Relaxed surfaces of TiTa2Si6 (C222)

Miller indices refer to the conventional cell with roughly a = 4.8 Å, b = 8.3 Å, c = 6.5 Å. A slab's termination, or an adsorbate's site, needn't be the most stable one. Unless it was free, the lattice is the bulk crystal's, which may come from another functional.

A (001) slab (12 Si, 4 Ta and 2 Ti atoms), relaxed in r2SCAN with the first 9 atoms held:
18
Lattice="4.7447 0 0 -2.3723 4.1254 0 0 0 25.845" pbc="T T F"
Ti 2.372 0 6.189
Si -0.019 1.419 6.174
Si 2.391 2.706 6.174
Si 3.595 0.637 8.35
Ta 1.186 2.063 8.405
Si -1.223 3.488 8.35
Si 1.157 0.656 10.588
Ta -1.186 2.063 10.566
Si 1.215 3.469 10.588
Ti 2.372 0 12.768
Si -0.009 1.288 12.768
Si 2.382 2.837 12.768
Ta 1.186 2.063 14.947
Si 3.598 0.658 14.95
Si -1.226 3.467 14.95
Ta -1.186 2.063 17.063
Si 1.24 0.7 17.225
Si 1.132 3.426 17.225

A (001) slab with H added as an adsorbate (1 H, 36 Si, 12 Ta and 6 Ti atoms), relaxed in r2SCAN with the first 27 atoms held:
55
Lattice="-7.117 4.1254 0 -7.117 -4.1254 0 0 0 25.845" pbc="T T F"
Si -7.136 -2.706 6.174
Si -9.47 -1.419 6.174
Si -4.726 -1.419 6.174
Ti -11.862 0 6.189
Ti -7.117 0 6.189
Ti -2.372 0 6.189
Si -9.508 1.419 6.174
Si -4.764 1.419 6.174
Si -7.098 2.706 6.174
Ta -5.931 -2.063 8.405
Si -13.084 -0.637 8.35
Si -8.34 -0.637 8.35
Si -3.595 -0.637 8.35
Si -10.639 0.637 8.35
Si -5.894 0.637 8.35
Si -1.15 0.637 8.35
Ta -8.303 2.063 8.405
Ta -3.559 2.063 8.405
Ta -8.303 -2.063 10.566
Ta -3.559 -2.063 10.566
Si -10.646 -0.656 10.588
Si -5.902 -0.656 10.588
Si -1.157 -0.656 10.588
Si -13.077 0.656 10.588
Si -8.332 0.656 10.588
Si -3.588 0.656 10.588
Ta -5.931 2.063 10.566
Si -7.13 -2.846 12.759
Si -9.489 -1.286 12.769
Si -4.723 -1.276 12.776
Ti -11.863 0.002 12.767
Ti -7.109 -0.004 12.762
Ti -2.374 -0.001 12.757
Si -9.483 1.297 12.77
Si -4.753 1.291 12.776
Si -7.116 2.829 12.775
Ta -5.929 -2.072 14.918
Si -13.09 -0.653 14.942
Si -8.332 -0.653 14.919
Si -10.631 0.673 14.925
Si -1.165 0.672 14.915
Ta -10.677 -2.055 14.961
Si -3.601 -0.644 14.964
Si -5.888 0.644 14.973
Ta -8.303 2.066 14.984
Ta -8.296 -2.067 17.027
Ta -10.68 2.045 17.065
Ta -5.946 2.094 17.069
Si -5.947 -3.41 17.198
Si -10.684 -0.545 17.184
Si -8.052 0.561 17.183
Si -8.238 3.474 17.23
Si -5.895 -0.826 17.264
Si -3.566 1.211 17.508
H -9.352 2.828 18.278

A (001) slab with H added as an adsorbate (1 H, 36 Si, 12 Ta and 6 Ti atoms), relaxed in r2SCAN with the first 27 atoms held:
55
Lattice="-7.117 4.1254 0 -7.117 -4.1254 0 0 0 25.845" pbc="T T F"
Si -10.729 -0.698 6.128
Si -5.984 -0.698 6.128
Si -1.24 -0.698 6.128
Si -12.994 0.698 6.128
Si -8.25 0.698 6.128
Si -3.505 0.698 6.128
Ta -8.303 -2.063 6.292
Ta -3.559 -2.063 6.292
Ta -5.931 2.063 6.292
Ta -5.931 -2.063 8.405
Si -13.088 -0.658 8.405
Si -8.343 -0.658 8.405
Si -3.599 -0.658 8.405
Si -10.635 0.658 8.405
Si -5.891 0.658 8.405
Si -1.146 0.658 8.405
Ta -8.303 2.063 8.405
Ta -3.559 2.063 8.405
Si -7.117 -2.84 10.588
Si -9.489 -1.286 10.588
Si -4.745 -1.286 10.588
Ti -11.862 0 10.588
Ti -7.117 0 10.588
Ti -2.372 0 10.588
Si -9.489 1.286 10.588
Si -4.745 1.286 10.588
Si -7.117 2.84 10.588
Si -8.337 0.651 12.745
Ta -8.298 -2.061 12.789
Si -10.65 -0.666 12.776
Si -5.898 -0.656 12.755
Si -1.158 -0.638 12.756
Si -13.075 0.642 12.767
Si -3.585 0.665 12.776
Ta -10.676 2.061 12.802
Ta -5.932 2.065 12.788
Ta -5.924 -2.074 14.946
Si -5.918 0.623 14.947
Ta -8.328 2.072 14.923
Si -8.333 -0.634 14.969
Si -3.606 -0.633 14.995
Si -10.638 0.625 14.996
Si -1.148 0.651 15.015
Ta -3.565 2.06 15.009
Si -6.003 3.477 15.025
Si -9.19 -1.517 17.125
Ti -7.091 0.012 17.107
Ti -2.405 -0.013 17.134
Si -4.691 -1.44 17.166
Ti -11.821 0.017 17.161
Si -9.517 1.379 17.154
Si -5.001 1.542 17.155
Si -6.961 -2.722 17.277
Si -7.336 2.649 17.254
H -4.646 2.587 18.351

A (001) slab with H added as an adsorbate (1 H, 36 Si, 12 Ta and 6 Ti atoms), relaxed in r2SCAN with the first 27 atoms held:
55
Lattice="-7.117 4.1254 0 -7.117 -4.1254 0 0 0 25.845" pbc="T T F"
Si -7.136 -2.706 6.174
Si -9.47 -1.419 6.174
Si -4.726 -1.419 6.174
Ti -11.862 0 6.189
Ti -7.117 0 6.189
Ti -2.372 0 6.189
Si -9.508 1.419 6.174
Si -4.764 1.419 6.174
Si -7.098 2.706 6.174
Ta -5.931 -2.063 8.405
Si -13.084 -0.637 8.35
Si -8.34 -0.637 8.35
Si -3.595 -0.637 8.35
Si -10.639 0.637 8.35
Si -5.894 0.637 8.35
Si -1.15 0.637 8.35
Ta -8.303 2.063 8.405
Ta -3.559 2.063 8.405
Ta -8.303 -2.063 10.566
Ta -3.559 -2.063 10.566
Si -10.646 -0.656 10.588
Si -5.902 -0.656 10.588
Si -1.157 -0.656 10.588
Si -13.077 0.656 10.588
Si -8.332 0.656 10.588
Si -3.588 0.656 10.588
Ta -5.931 2.063 10.566
Si -7.124 -2.84 12.762
Si -9.481 -1.281 12.762
Si -4.738 -1.287 12.763
Ti -11.86 0 12.773
Ti -7.117 0 12.765
Ti -2.374 0 12.773
Si -9.496 1.287 12.763
Si -4.753 1.281 12.762
Si -7.11 2.84 12.762
Ta -5.926 -2.062 14.933
Si -13.085 -0.656 14.944
Si -8.349 -0.653 14.943
Si -5.885 0.653 14.943
Si -1.149 0.656 14.944
Ta -8.308 2.062 14.933
Ta -3.559 2.063 14.933
Si -3.594 -0.691 14.988
Si -10.64 0.691 14.988
Ta -8.294 -2.061 17.055
Ta -5.94 2.061 17.055
Si -5.986 -3.443 17.2
Si -10.703 -0.722 17.198
Si -6.028 -0.688 17.198
Si -8.206 0.688 17.198
Si -3.531 0.722 17.198
Si -8.248 3.443 17.2
Ta -3.559 -2.063 17.283
H -3.559 -2.063 19.08

A (001) slab (36 Si, 12 Ta and 6 Ti atoms), relaxed in r2SCAN with the first 27 atoms held:
54
Lattice="-7.117 4.1254 0 -7.117 -4.1254 0 0 0 25.845" pbc="T T F"
Si -7.136 -2.706 6.174
Si -9.47 -1.419 6.174
Si -4.726 -1.419 6.174
Ti -11.862 0 6.189
Ti -7.117 0 6.189
Ti -2.372 0 6.189
Si -9.508 1.419 6.174
Si -4.764 1.419 6.174
Si -7.098 2.706 6.174
Ta -5.931 -2.063 8.405
Si -13.084 -0.637 8.35
Si -8.34 -0.637 8.35
Si -3.595 -0.637 8.35
Si -10.639 0.637 8.35
Si -5.894 0.637 8.35
Si -1.15 0.637 8.35
Ta -8.303 2.063 8.405
Ta -3.559 2.063 8.405
Ta -8.303 -2.063 10.566
Ta -3.559 -2.063 10.566
Si -10.646 -0.656 10.588
Si -5.902 -0.656 10.588
Si -1.157 -0.656 10.588
Si -13.077 0.656 10.588
Si -8.332 0.656 10.588
Si -3.588 0.656 10.588
Ta -5.931 2.063 10.566
Si -7.125 -2.843 12.766
Si -9.481 -1.286 12.762
Si -4.727 -1.28 12.778
Ti -11.861 0.002 12.771
Ti -7.11 0.001 12.763
Ti -2.374 0.001 12.767
Si -9.49 1.295 12.766
Si -4.754 1.286 12.769
Si -7.112 2.834 12.767
Ta -10.673 -2.056 14.941
Ta -5.925 -2.067 14.943
Si -8.337 -0.653 14.919
Si -10.631 0.671 14.94
Si -1.151 0.653 14.946
Si -5.974 3.462 14.938
Si -3.594 -0.649 14.982
Si -5.883 0.651 14.971
Ta -8.302 2.061 14.954
Ta -8.286 -2.038 17.034
Ta -10.669 2.04 17.077
Ta -5.93 2.09 17.074
Si -6.015 -3.468 17.201
Si -1.28 -0.678 17.234
Si -10.681 -0.627 17.174
Si -8.085 0.612 17.183
Si -5.912 -0.813 17.276
Si -3.534 0.937 17.337

A (201) slab (24 Si, 8 Ta and 4 Ti atoms), relaxed in r2SCAN:
36
Lattice="8.1016 0 0 3.9002 7.101 0 0 0 22.4029" pbc="T T F"
Si 9.18 6.241 7.454
Si 3.702 1.504 7.603
Ta 2.416 3.869 7.648
Si 6.077 6.541 7.82
Si 8.714 2.071 7.921
Ti 7.485 4.343 7.88
Si 4.963 3.648 8.139
Si 3.5 6.104 8.129
Ta 6.275 1.346 8.312
Si 2.466 2.208 9.69
Si 9.122 4.678 9.779
Ta 7.767 7.011 9.755
Ti 0.682 0.376 9.98
Si 6.047 5.052 10.022
Si 7.37 2.868 10.109
Si 4.955 2.208 10.422
Ta 3.518 4.491 10.403
Si 10.257 6.854 10.474
Si 7.752 5.372 11.929
Si 2.375 0.681 11.981
Ta 9.167 3.04 12
Si 4.534 5.984 12.294
Si 7.458 1.094 12.381
Ti 6.038 3.545 12.423
Ta 4.913 0.529 12.647
Si 10.206 5.319 12.624
Si 3.573 2.863 12.713
Ta 6.395 6.21 14.09
Si 1.109 1.368 14.264
Si 7.762 3.832 14.274
Si 4.586 4.421 14.481
Ti 11.288 6.593 14.523
Si 6.138 1.784 14.583
Si 3.595 1.441 14.8
Ta 2.141 3.707 14.755
Si 8.808 6.021 14.949

A (201) slab with H added as an adsorbate (1 H, 24 Si, 8 Ta and 4 Ti atoms), relaxed in r2SCAN with the first 18 atoms held:
37
Lattice="8.1016 0 0 3.9002 7.101 0 0 0 22.4029" pbc="T T F"
Si 9.18 6.241 6.204
Si 3.702 1.504 6.353
Ta 2.416 3.869 6.398
Ti 7.485 4.343 6.63
Si 6.077 6.541 6.57
Si 8.714 2.071 6.671
Si 4.963 3.648 6.889
Si 3.5 6.104 6.879
Ta 6.275 1.346 7.062
Si 2.466 2.208 8.44
Si 9.122 4.678 8.529
Ta 7.767 7.011 8.505
Ti 0.682 0.376 8.73
Si 6.047 5.052 8.772
Si 7.37 2.868 8.859
Si 4.955 2.208 9.172
Ta 3.518 4.491 9.153
Si 10.257 6.854 9.224
Si 2.385 0.664 10.735
Ta 9.17 3.055 10.724
Si 7.75 5.378 10.69
Si 7.458 1.103 11.113
Si 4.537 5.982 11.051
Ti 6.04 3.519 11.171
Ta 4.924 0.542 11.403
Si 3.564 2.855 11.443
Si 10.217 5.334 11.382
Si 1.095 1.46 12.911
Ta 6.33 6.227 12.905
Si 7.758 3.844 13.007
Si 4.585 4.279 13.217
Ti 11.374 6.574 13.306
Si 6.135 1.77 13.39
Ta 2.137 3.729 13.493
Si 3.569 1.443 13.558
Si 8.821 6.039 13.694
H 5.025 6.588 14.25

A (201) slab with H added as an adsorbate (1 H, 24 Si, 8 Ta and 4 Ti atoms), relaxed in r2SCAN with the first 18 atoms held:
37
Lattice="8.1016 0 0 3.9002 7.101 0 0 0 22.4029" pbc="T T F"
Si 9.18 6.241 6.204
Si 3.702 1.504 6.353
Ta 2.416 3.869 6.398
Ti 7.485 4.343 6.63
Si 6.077 6.541 6.57
Si 8.714 2.071 6.671
Si 4.963 3.648 6.889
Si 3.5 6.104 6.879
Ta 6.275 1.346 7.062
Si 2.466 2.208 8.44
Si 9.122 4.678 8.529
Ta 7.767 7.011 8.505
Ti 0.682 0.376 8.73
Si 6.047 5.052 8.772
Si 7.37 2.868 8.859
Si 4.955 2.208 9.172
Ta 3.518 4.491 9.153
Si 10.257 6.854 9.224
Si 2.379 0.676 10.733
Ta 9.164 3.03 10.725
Si 7.76 5.37 10.682
Si 7.468 1.092 11.131
Si 4.531 5.973 11.053
Ti 6.032 3.545 11.166
Ta 4.919 0.534 11.379
Si 10.196 5.315 11.396
Si 3.56 2.858 11.481
Ta 6.405 6.209 12.843
Si 1.125 1.38 12.996
Si 7.787 3.843 12.993
Si 4.591 4.412 13.221
Si 6.132 1.802 13.324
Ti 11.301 6.605 13.28
Si 3.625 1.43 13.558
Ta 2.148 3.691 13.64
Si 8.826 6.079 13.694
H 9.831 3.231 15.325

A (201) slab with H added as an adsorbate (1 H, 24 Si, 8 Ta and 4 Ti atoms), relaxed in r2SCAN with the first 18 atoms held:
37
Lattice="8.1016 0 0 3.9002 7.101 0 0 0 22.4029" pbc="T T F"
Si 9.18 6.241 6.204
Si 3.702 1.504 6.353
Ta 2.416 3.869 6.398
Ti 7.485 4.343 6.63
Si 6.077 6.541 6.57
Si 8.714 2.071 6.671
Si 4.963 3.648 6.889
Si 3.5 6.104 6.879
Ta 6.275 1.346 7.062
Si 2.466 2.208 8.44
Si 9.122 4.678 8.529
Ta 7.767 7.011 8.505
Ti 0.682 0.376 8.73
Si 6.047 5.052 8.772
Si 7.37 2.868 8.859
Si 4.955 2.208 9.172
Ta 3.518 4.491 9.153
Si 10.257 6.854 9.224
Si 2.374 0.687 10.732
Ta 9.158 3.04 10.735
Si 7.745 5.379 10.683
Si 7.448 1.1 11.139
Si 4.531 5.991 11.053
Ti 6.037 3.538 11.189
Ta 4.917 0.536 11.396
Si 3.552 2.859 11.437
Si 10.211 5.312 11.363
Ta 6.389 6.183 12.866
Si 1.092 1.378 13.009
Si 7.801 3.802 12.995
Si 4.615 4.364 13.276
Ti 11.269 6.592 13.273
Si 6.104 1.808 13.373
Si 3.584 1.43 13.537
Ta 2.164 3.714 13.479
Si 8.812 6.018 13.677
H 5.742 5.141 14.331
